Relaxed structures: amorphous Sb47Si11Ge6Te36

A learned potential made each cell by melting and quenching, and DFT then relaxed it at 0 K.

A cell of the glass, with its volume free (Ge6Sb46Si11Te35), relaxed in r2SCAN+rVV10:
98
Lattice="14.7819 0 0 0 14.7819 0 0 0 14.7819" pbc="T T T"
Sb 2.82 10.083 0.036
Te 8.251 4.42 0.444
Te 6.105 8.155 0.45
Sb 8.843 7.692 0.498
Te 2.058 6.908 0.613
Te 9.752 10.534 0.628
Te 11.657 2.404 0.791
Si 14.061 1.677 0.852
Ge 2.894 3.065 1.136
Ge 13.828 10.78 1.196
Sb 12.22 5.172 1.349
Te 5.897 12.247 1.323
Sb 12.403 13.111 1.428
Te 12.419 8.633 1.735
Sb 3.959 5.387 2.068
Te 6.187 0.834 2.579
Sb 14.685 5.08 2.895
Te 2.419 1.264 3.009
Si 14.667 1.38 3.108
Te 0.722 11.047 3.192
Te 8.556 7.26 3.283
Sb 2.087 8.581 3.537
Sb 9.26 2.489 3.664
Sb 6.58 3.45 3.685
Ge 7.108 11.982 3.676
Te 9.71 11.511 3.782
Sb 11.179 6.378 3.875
Te 13.508 14.045 3.92
Te 3.251 13.093 4.565
Te 5.994 9.798 4.667
Te 13.772 3.089 4.754
Sb 14.744 7.17 4.996
Sb 13.128 9.67 5.045
Sb 6.232 14.212 5.034
Sb 9.177 0.406 5.698
Te 10.345 4.247 5.664
Te 2.68 4.998 5.837
Sb 8.031 5.803 6.344
Ge 4.247 7.158 6.305
Sb 2.364 9.228 6.352
Sb 6.056 3.721 6.509
Sb 4.406 11.25 6.508
Sb 9.233 12.012 6.54
Te 11.289 8.147 6.734
Sb 1.752 14.286 6.724
Ge 11.674 0.272 7.22
Te 0.006 10.695 7.155
Te 3.852 1.252 7.445
Sb 8.691 9.367 7.607
Sb 7.602 1.64 7.737
Te 11.714 12.365 7.783
Si 1.787 4.709 8.202
Sb 6.755 13.316 8.348
Sb 12.764 4.659 8.397
Sb 0.08 6.679 8.542
Te 4.738 7.294 8.954
Te 6.215 10.569 9.002
Sb 2.601 12.473 8.961
Sb 1.08 2.367 9.123
Sb 8.318 6.475 9.152
Si 10.44 0.473 9.347
Te 9.604 2.889 9.316
Si 3.66 5.119 9.508
Ge 11.01 6.341 9.615
Te 13.801 14.05 9.602
Sb 4.48 14.442 9.812
Sb 5.289 3.159 10.024
Si 9.611 9.886 10.025
Sb 12.025 8.822 10.073
Si 8.623 13.951 10.085
Te 1.789 9.2 10.639
Sb 13.729 3.458 10.824
Si 9.234 11.963 11.097
Sb 12.011 0.398 11.448
Sb 6.892 5.166 11.409
Sb 0.07 6.058 11.384
Sb 1.245 13.481 11.413
Sb 2.906 2.24 11.525
Sb 14.594 10.955 11.67
Sb 4.929 11.682 11.677
Te 8.038 8.807 11.832
Te 2.772 5.232 11.917
Te 7.497 0.362 12.062
Te 11.125 5.531 12.223
Sb 4.004 9 12.415
Si 7.426 11.244 12.441
Sb 8.944 3.488 12.51
Sb 11.136 12.714 12.712
Sb 11.396 8.377 12.89
Te 3.319 12.82 13.811
Si 0.295 10.014 14.043
Sb 13.932 7.585 14.081
Sb 9.219 14.249 14.224
Te 4.782 2.215 14.341
Te 0.704 3.356 14.429
Sb 5.611 5.217 14.472
Si 7.9 12.008 14.593
Te 14.463 14.215 14.582

A cell of the glass, with its volume free (Ge6Sb48Si11Te37), relaxed in r2SCAN+rVV10:
102
Lattice="14.962 0 0 0 14.962 0 0 0 14.962" pbc="T T T"
Te 2.435 6.19 0.068
Si 4.061 2.298 0.168
Te 5.407 8.417 0.482
Te 1.572 2.294 0.624
Sb 5.179 4.507 0.888
Sb 2.376 13.854 1.208
Te 7.56 2.793 1.289
Ge 4.691 0.302 1.371
Sb 9.694 0.288 1.43
Te 9.611 7.19 1.399
Sb 7.468 10.098 1.47
Sb 3.197 11.092 1.536
Te 11.032 12.674 1.454
Te 11.62 2.218 2.308
Sb 13.518 0.098 2.419
Te 14.128 5.055 2.562
Sb 14.927 7.756 2.616
Sb 14.266 11.574 2.749
Sb 12.468 9.249 2.751
Te 5.982 12.15 2.913
Sb 9.547 4.673 3.239
Sb 6.204 1.201 3.387
Sb 4.91 3.769 3.834
Sb 7.912 8.691 3.946
Sb 1.542 4.337 4.04
Te 1.753 10.659 3.965
Sb 7.022 5.823 4.083
Te 3.179 6.762 4.09
Sb 1.499 13.896 4.516
Te 9.296 14.438 4.467
Te 0 1.471 4.552
Sb 9.227 11.539 4.583
Sb 11.452 6.375 4.757
Sb 5.362 9.507 4.999
Sb 12.157 14.932 4.964
Sb 12.776 12.082 5.197
Te 3.993 14.922 5.334
Te 9.322 3.061 5.867
Sb 6.69 11.89 5.863
Sb 12.06 3.998 6.292
Sb 14.582 7.747 6.37
Te 0.301 4.966 6.632
Ge 2.702 1.874 6.771
Sb 7.694 5.316 6.845
Te 4.81 3.462 6.896
Sb 3.34 6.373 6.923
Sb 9.767 7.329 6.909
Sb 10.521 10.798 7.115
Si 1.41 13.145 7.05
Te 5.774 7.846 7.298
Te 14.454 11.504 7.361
Sb 6.78 0.01 7.597
Te 1.873 8.759 7.698
Te 3.503 11.953 7.967
Sb 11.067 13.56 7.968
Si 11.389 5.704 8.21
Te 14.151 1.389 8.263
Te 7.944 10.844 8.535
Ge 13.203 7.271 8.646
Si 0.898 14.586 8.816
Ge 8.567 13.413 8.93
Si 4.815 13.896 9.014
Te 3.092 0.833 9.425
Te 6.653 2.043 9.583
Sb 10.204 2.145 9.622
Te 11.907 9.299 9.804
Sb 8.129 6.738 10.323
Te 2.088 6.254 10.377
Te 5.203 9.296 10.437
Sb 12.385 13.353 10.537
Sb 10.466 4.906 10.592
Sb 1.246 10.963 10.554
Si 0.067 13.322 10.622
Sb 12.74 1.279 10.813
Ge 14.487 7.033 10.785
Si 5.697 13.311 11.161
Si 8.054 13.787 11.228
Sb 13.682 4.466 11.341
Sb 1.552 3.65 11.513
Te 5.993 5.387 11.678
Sb 8.476 1.357 11.809
Sb 13.938 9.517 11.83
Sb 4.127 7.475 12.334
Sb 5.277 11.091 12.601
Te 0.42 14.854 12.645
Te 4.618 2.148 12.668
Sb 8.839 8.231 12.67
Te 9.07 11.979 12.68
Si 2.61 11.371 12.769
Si 4.755 14.61 12.853
Ge 2.621 13.67 13.506
Sb 11.615 12.942 13.61
Te 11.033 0.725 13.701
Te 9.485 4.22 13.738
Sb 10.98 6.689 13.869
Si 1.132 4.247 14.048
Te 13.569 4.296 14.155
Sb 7.461 6.354 14.424
Sb 14.899 8.02 14.675
Sb 0.9 10.741 14.657
Te 6.338 13.999 14.732
Te 12.316 9.593 14.904

A cell of the glass, with its volume free (Ge6Sb46Si11Te35), relaxed in r2SCAN+rVV10:
98
Lattice="14.7659 0 0 0 14.7659 0 0 0 14.7659" pbc="T T T"
Si 4.987 5.224 0.037
Te 7.076 11.159 0.012
Sb 13.512 1.382 0.157
Te 4.22 8.857 0.966
Si 8.441 9.23 1.025
Sb 0.961 14.496 1.003
Si 10.497 10.29 1.053
Sb 10.885 2.157 1.322
Sb 2.052 7.023 1.356
Te 11.516 6.836 1.491
Sb 4.917 1.026 1.646
Te 14.528 4.227 1.751
Si 10.366 12.491 1.787
Sb 3.705 13.184 2.089
Sb 12.774 9.68 2.169
Te 12.836 12.711 2.296
Sb 8.014 5.84 2.427
Te 5.344 4.894 2.501
Sb 2.062 1.838 2.774
Ge 7.168 0.251 3.041
Sb 12.03 4.375 2.956
Te 1.407 10.555 3.204
Te 5.623 11.419 3.266
Te 7.831 8.564 3.378
Te 8.777 2.25 3.657
Sb 8.839 12.852 3.846
Sb 14.151 1.629 4.042
Ge 1.534 7.063 4.26
Ge 3.584 10.337 4.591
Sb 3.086 14.455 4.594
Te 2.382 4.591 4.945
Te 12.083 9.167 4.876
Si 5.598 0.463 4.98
Te 3.988 7.816 5.001
Sb 10.624 0.071 5.054
Sb 14.057 11.782 5.216
Te 5.746 2.912 5.622
Te 13.269 5.809 5.815
Te 9.474 5.898 5.826
Sb 9.98 10.842 5.795
Te 14.751 14.52 6.073
Sb 0.108 3.508 6.202
Te 6.698 13.689 6.721
Sb 3.49 11.828 6.816
Te 11.8 12.676 6.927
Sb 8.91 1.035 7.23
Si 11.324 4.828 7.168
Sb 6.951 6.019 7.247
Te 6.821 8.914 7.153
Te 11.694 2.376 7.465
Sb 0.849 11.043 7.622
Te 0.975 8.221 7.836
Si 4.627 2.983 7.916
Sb 2.34 1.718 8.25
Te 3.852 5.437 8.342
Sb 11.168 8.419 8.368
Sb 4.373 9.741 8.676
Sb 8.678 9.869 9.162
Te 6.542 2.446 9.443
Te 9.342 14.036 9.418
Sb 11.245 5.77 9.58
Sb 3.212 13.989 9.668
Sb 6.328 14.2 9.723
Te 14.11 5.336 9.811
Te 14.47 0.026 9.915
Sb 7.949 5.545 9.939
Si 14.613 7.78 10.075
Te 5.88 11.337 10.416
Ge 12.701 9.127 10.477
Sb 13.624 11.672 10.525
Sb 1.851 11.354 10.603
Te 2.307 2.878 10.868
Sb 5.182 5.258 10.932
Sb 12.067 1.058 11.099
Sb 8.031 8.088 11.299
Si 1.7 0.472 11.381
Sb 5.145 8.066 11.733
Te 9.377 2.24 12.01
Te 1.558 8.239 11.956
Sb 11.289 8.031 12.466
Sb 13.579 3.071 12.604
Sb 8.912 11.762 12.663
Te 6.219 14.385 12.873
Te 2.711 12.006 13.331
Ge 12.327 14.313 13.346
Sb 13.402 11.848 13.367
Te 6.72 4.012 13.471
Ge 11.114 10.462 13.525
Si 2.288 14.498 13.521
Sb 4.24 1.518 13.604
Sb 10.95 3.93 13.665
Sb 13.294 6.585 14.03
Si 5.578 7.381 14.215
Te 2.555 4.78 14.316
Sb 8.039 1.358 14.377
Sb 9.912 13.856 14.369
Sb 8.161 6.978 14.503
Sb 0.301 8.795 14.551

A cell of the glass, with its volume free (Ge6Sb48Si11Te37), relaxed in r2SCAN+rVV10:
102
Lattice="14.9868 0 0 0 14.9868 0 0 0 14.9868" pbc="T T T"
Ge 13.123 4.307 0.234
Sb 2.056 3.223 0.325
Te 0.422 10.149 0.426
Si 7.303 11.744 0.659
Sb 10.918 5.73 0.978
Te 7.457 7.016 1.119
Sb 9.099 9.841 1.126
Sb 11.83 10.929 1.189
Sb 0.075 7.29 1.317
Sb 0.694 14.403 1.301
Sb 8.839 0.538 1.385
Sb 3.817 9.35 1.41
Te 3.735 5.328 1.51
Te 4.91 0.71 1.651
Si 3.58 11.917 1.827
Sb 11.734 0.217 1.99
Te 14.804 4.328 2.229
Te 12.411 7.739 2.413
Sb 2.45 1.28 2.781
Sb 5.95 12.59 2.789
Ge 14.896 10.433 3.084
Sb 6.144 2.547 3.493
Sb 7.518 5.606 3.54
Sb 5.839 9.806 3.525
Te 1.558 8.248 3.556
Te 1.813 12.401 3.617
Te 10.211 4.209 3.83
Te 11.239 12.902 3.808
Sb 3.685 3.915 4.319
Sb 8.946 9.774 4.616
Te 4.838 6.618 4.851
Te 14.743 0.743 5.008
Te 8.187 14.263 5.077
Si 8.495 7.285 5.301
Sb 13.57 13.147 5.528
Si 10.432 5.961 5.635
Sb 3.953 14.621 5.598
Sb 10.794 1.111 5.731
Sb 12.723 7.268 5.672
Sb 11.673 10 5.81
Sb 4.188 10.387 5.833
Sb 6.244 1.276 6.112
Sb 13.188 2.669 6.435
Te 0.728 5.473 6.384
Si 6.582 7.112 6.681
Sb 1.831 8.013 7.032
Si 8.15 10.565 6.989
Ge 5.069 12.649 6.987
Si 7.462 12.808 7.002
Te 4.067 3.381 7.185
Ge 6.075 9.337 7.386
Sb 11.717 14.014 7.542
Sb 2.481 1.051 7.645
Te 1.248 12.241 7.643
Sb 9.165 2.234 7.865
Te 10.449 4.809 7.912
Sb 14.519 9.68 8.018
Te 10.257 10.051 8.292
Sb 6.84 5.279 8.51
Te 12.76 7.289 8.641
Sb 13.359 1.061 8.812
Sb 14.832 5.225 9.025
Te 8.236 14.023 9.074
Te 4.496 0.564 9.648
Te 4.681 9.411 9.594
Sb 4.3 12.388 9.565
Si 11.026 1.812 9.725
Sb 2.045 7.081 9.741
Sb 8.514 7.06 10.013
Sb 0.788 13.119 10.238
Te 13.08 12.424 10.492
Sb 4.827 4.943 10.657
Sb 2.145 3.622 10.79
Sb 0.052 8.914 10.79
Sb 6.861 12.346 10.939
Te 6.894 3.03 11.137
Te 11.256 3.906 11.261
Te 10.394 0.222 11.624
Sb 2.663 0.961 11.832
Te 1.787 10.872 11.762
Sb 8.552 5.183 12.14
Sb 6.889 8.405 12.138
Te 10.209 10.644 12.136
Te 6.128 14.408 12.697
Ge 5.252 6.376 12.928
Si 11.051 2.137 13.139
Si 1.638 4.798 13.146
Te 14.23 5.612 13.134
Sb 13.973 12.479 13.238
Te 2.745 7.102 13.352
Te 10.915 7.112 13.384
Sb 12.737 9.921 13.545
Si 9.112 8.921 13.624
Te 4.357 2.402 13.653
Te 0.053 1.156 13.9
Sb 8.514 13.561 14.14
Te 5.517 10.583 14.232
Te 9.133 2.831 14.716
Sb 11.603 13.358 14.717
Te 2.849 13.335 14.795
Ge 12.699 1.922 14.867
Sb 6.003 4.771 14.938

A cell of the glass, with its volume free (Ge6Sb46Si11Te35), relaxed in r2SCAN+rVV10:
98
Lattice="14.8268 0 0 0 14.8268 0 0 0 14.8268" pbc="T T T"
Si 14.411 3.462 0.059
Ge 11.361 5.472 0.361
Ge 10.511 12.319 0.406
Sb 7.715 9.16 0.548
Ge 14.791 7.689 0.69
Te 8.752 5.219 0.798
Sb 2.295 10.744 1.307
Sb 13.75 13.88 1.446
Ge 6.854 11.527 1.593
Sb 8.51 13.635 1.578
Sb 3.185 0.178 1.831
Te 8.882 2.547 1.758
Te 2.011 6.176 1.813
Si 6.335 2.477 1.97
Te 4.448 8.905 2.416
Te 12.655 6.309 2.475
Sb 12.061 11.73 2.515
Sb 14.785 4.237 2.617
Te 9.647 9.205 2.833
Te 0.094 9.545 2.823
Te 5.309 4.525 3.013
Te 5.707 0.39 3.313
Te 2.374 2.487 3.302
Sb 7.308 6.527 3.311
Te 13.09 1.497 3.561
Te 1.808 13.261 3.685
Ge 2.093 7.987 3.91
Sb 5.69 11.017 3.925
Sb 10.351 13.619 3.941
Si 8.027 9.975 4.625
Te 9.386 5.19 4.783
Sb 0.717 0.784 4.983
Sb 8.653 1.3 5.359
Sb 11.816 8.55 5.441
Te 0.54 6.156 5.547
Sb 12.284 3.277 5.691
Te 5.763 7.144 5.721
Te 9.335 11.797 5.892
Si 9.749 7.171 6.321
Si 7.768 8.45 6.392
Te 7.025 3.274 6.707
Sb 0.161 3.393 6.83
Sb 7.05 14.156 6.818
Te 0.948 10.098 6.879
Sb 11.016 1.043 7.01
Sb 13.269 6.823 7.257
Sb 3.623 13.161 7.282
Te 13.982 13.712 7.424
Sb 3.161 1.165 7.498
Sb 11.602 10.482 7.521
Te 3.467 5.34 7.728
Si 5.751 1.375 7.82
Si 1.23 12.364 8.014
Sb 7.425 9.795 8.601
Te 10.081 6.437 8.734
Sb 14.407 1.366 8.95
Sb 6.064 5.486 8.884
Sb 14.265 8.958 8.955
Te 8.821 13.704 9.011
Sb 10.254 2.773 9.133
Sb 3.623 8.927 9.072
Te 14.483 4.633 9.436
Sb 10.047 9.125 9.601
Sb 5.27 12.63 9.659
Si 2.091 5.256 9.838
Si 8.506 1.128 10.14
Si 6.205 1.564 10.078
Sb 2.243 1.147 10.298
Sb 5.997 7.984 10.479
Te 0.991 12.196 10.49
Sb 1.67 7.694 10.734
Ge 5.462 3.717 10.797
Sb 12.393 1.929 10.951
Si 3.071 3.559 11.141
Sb 3.486 10.936 11.121
Te 11.809 11.929 11.188
Sb 4.937 14.705 11.613
Sb 7.821 11.594 11.737
Sb 13.224 14.205 12.076
Te 8.684 7.134 12.406
Te 9.101 1.164 12.573
Sb 13.849 10.323 12.617
Sb 11.482 6.755 12.81
Sb 5.816 10.013 13.047
Sb 6.684 4.41 13.066
Te 0.162 5.375 13.269
Te 4.601 6.307 13.403
Sb 7.221 13.971 13.369
Sb 9.707 10.358 13.645
Sb 2.772 4.019 13.744
Te 1.987 9.007 13.905
Te 0.851 1.429 14.163
Te 0.297 12.339 14.307
Sb 11.648 14.57 14.435
Te 5.304 2.071 14.498
Sb 12.166 8.967 14.526
Te 11.943 2.97 14.758
Te 4.85 12.212 14.804

A cell of the glass, with its volume free (Ge6Sb48Si11Te37), relaxed in r2SCAN+rVV10:
102
Lattice="14.9965 0 0 0 14.9965 0 0 0 14.9965" pbc="T T T"
Si 5.144 11.823 0.171
Sb 9.322 14.586 0.3
Sb 4.116 8.042 0.437
Si 0.915 10.515 0.487
Te 13.993 8.826 0.608
Te 7.625 11.857 0.665
Te 14.949 12.805 0.959
Te 6.942 4.19 1.079
Te 4.802 0.692 1.253
Te 10.727 2.037 1.277
Te 14.091 5.216 1.348
Te 10.673 5.981 1.635
Te 7.263 8.406 1.562
Sb 13.258 0.957 1.702
Sb 4.433 5.249 1.951
Si 8.208 6.147 1.995
Ge 2.636 9.754 1.977
Te 11.093 11.613 1.979
Si 4.105 11.644 2.28
Si 14.069 3.176 2.815
Sb 3.05 14 2.859
Te 1.401 2.099 3.07
Si 14.085 9.424 3.112
Sb 13.577 12.011 3.346
Sb 7.262 14.739 3.288
Sb 9.992 8.688 3.411
Sb 4.067 2.971 3.641
Si 1.266 8.817 3.764
Te 1.441 6.293 3.861
Sb 5.938 10.99 4.014
Sb 8.01 2.429 4.217
Sb 5.095 8.266 4.413
Te 8.873 6.197 4.577
Sb 10.775 1.351 4.726
Te 12.588 8.168 4.662
Te 12.871 3.848 4.971
Sb 4.873 14.809 4.994
Te 9.32 13.673 5.157
Sb 1.871 12.236 5.486
Te 13.898 14.736 5.776
Ge 7.274 7.904 5.899
Si 1.677 9.667 5.911
Sb 8.76 10.132 5.871
Te 4.563 4.438 6.012
Ge 2.598 6.164 6.221
Sb 4.654 12.227 6.249
Sb 0.005 2.327 6.315
Te 6.958 2.181 6.821
Sb 12.128 11.841 6.788
Sb 3.708 8.487 6.952
Te 2.98 1.078 7.53
Te 10.676 1.738 7.628
Te 14.898 8.918 7.638
Sb 10.893 9.329 7.593
Sb 9.12 4.146 7.692
Sb 8.775 14.454 7.908
Te 6.675 6.473 8.023
Ge 1.174 12.707 8.009
Te 1.017 5.203 8.125
Si 14.227 11.313 8.203
Sb 13.716 0.955 8.458
Te 11.933 5.569 8.545
Ge 5.049 14.829 8.834
Te 7.309 11.572 8.852
Sb 11.184 13.26 9.145
Sb 3.038 11.19 9.295
Sb 1.256 0.009 9.475
Sb 3.273 4.045 9.485
Sb 9.827 10.832 9.919
Sb 5.557 8.227 9.991
Sb 13.193 3.64 10.164
Sb 9.698 6.962 10.283
Te 5.829 1.847 10.411
Te 8.548 4.369 10.482
Ge 3.8 13.416 10.588
Te 13.874 11.465 10.73
Sb 1.102 9.669 10.836
Sb 8.007 0.173 11.059
Sb 3.49 6.473 11.15
Te 1.883 2.574 11.435
Sb 6.411 12.755 11.404
Sb 10.993 2.5 11.602
Te 13.438 7.67 11.875
Te 7.451 7.847 12.027
Sb 14.828 5.199 12.076
Te 13.051 0.549 12.424
Si 11.13 6.91 12.514
Sb 2.328 13.925 12.816
Te 5.257 5.307 13.018
Sb 8.489 11.039 12.975
Sb 10.473 13.212 12.951
Sb 2.036 11.053 13.184
Sb 4.673 10.001 13.357
Te 7.891 1.385 13.645
Sb 10.811 4.496 13.799
Sb 4.972 14.09 13.925
Si 13.423 4.186 14.102
Te 10.325 8.841 14.139
Sb 14.624 1.891 14.284
Sb 12.13 11.175 14.3
Sb 3.089 4.259 14.529
Te 1.751 6.754 14.483
